Relaxed crystal structures

La2MgTcO6 (P21/c), relaxed in r2SCAN:
{"group": "P2_1/n", "cell": {"a": 5.591, "b": 5.656, "c": 7.929, "beta": 90.03}, "sites": [["La", "4e", 0.9913, 0.04, 0.2505], ["Tc", "2c", 0, 0.5, 0], ["Mg", "2b", 0.5, 0, 0], ["O", "4e", 0.0833, 0.4789, 0.2469], ["O", "4e", 0.7134, 0.2931, 0.0439], ["O", "4e", 0.706, 0.2865, 0.455]]}

La2MgTcO6 (P21/c), relaxed in r2SCAN:
{"group": "P2_1/c", "cell": {"a": 8.039, "b": 5.555, "c": 5.603, "beta": 90.05}, "sites": [["La", "4e", 0.2719, 0.991, 0.0355], ["Tc", "2c", 0, 0, 0.5], ["Mg", "2d", 0.5, 0, 0.5], ["O", "4e", 0.2419, 0.0791, 0.4828], ["O", "4e", 0.0489, 0.7208, 0.2785], ["O", "4e", 0.4644, 0.7031, 0.2975]]}

La2MgReO6 (P21/c), relaxed in r2SCAN:
{"group": "P2_1/c", "cell": {"a": 8.068, "b": 5.555, "c": 5.605, "beta": 90.17}, "sites": [["La", "4e", 0.2731, 0.9918, 0.0355], ["Re", "2c", 0, 0, 0.5], ["Mg", "2d", 0.5, 0, 0.5], ["O", "4e", 0.2434, 0.0786, 0.4815], ["O", "4e", 0.0481, 0.7212, 0.278], ["O", "4e", 0.4647, 0.7024, 0.2981]]}

La2AlMoO6 (P21/c), relaxed in r2SCAN:
{"group": "P2_1/c", "cell": {"a": 7.832, "b": 5.584, "c": 5.528, "beta": 89.1}, "sites": [["La", "4e", 0.261, 1.0011, 0.0202], ["Mo", "2c", 0, 0, 0.5], ["Al", "2d", 0.5, 0, 0.5], ["O", "4e", 0.2663, 0.0641, 0.4951], ["O", "4e", 0.0334, 0.6893, 0.3111], ["O", "4e", 0.4687, 0.7471, 0.254]]}

La2ScMoO6 (P21/c), relaxed in r2SCAN:
{"group": "P2_1/c", "cell": {"a": 8.081, "b": 5.656, "c": 5.805, "beta": 89.75}, "sites": [["La", "4e", 0.2476, 0.9888, 0.0485], ["Mo", "2c", 0, 0, 0.5], ["Sc", "2d", 0.5, 0, 0.5], ["O", "4e", 0.2513, 0.0965, 0.4675], ["O", "4e", 0.0471, 0.7019, 0.2951], ["O", "4e", 0.4471, 0.7019, 0.2975]]}

La2GaMoO6 (P21/c), relaxed in r2SCAN:
{"group": "P2_1/c", "cell": {"a": 7.902, "b": 5.617, "c": 5.669, "beta": 89.9}, "sites": [["La", "4e", 0.2558, 0.993, 0.0404], ["Mo", "2c", 0, 0, 0.5], ["Ga", "2d", 0.5, 0, 0.5], ["O", "4e", 0.261, 0.0833, 0.4791], ["O", "4e", 0.0427, 0.6988, 0.2998], ["O", "4e", 0.4563, 0.7197, 0.2812]]}
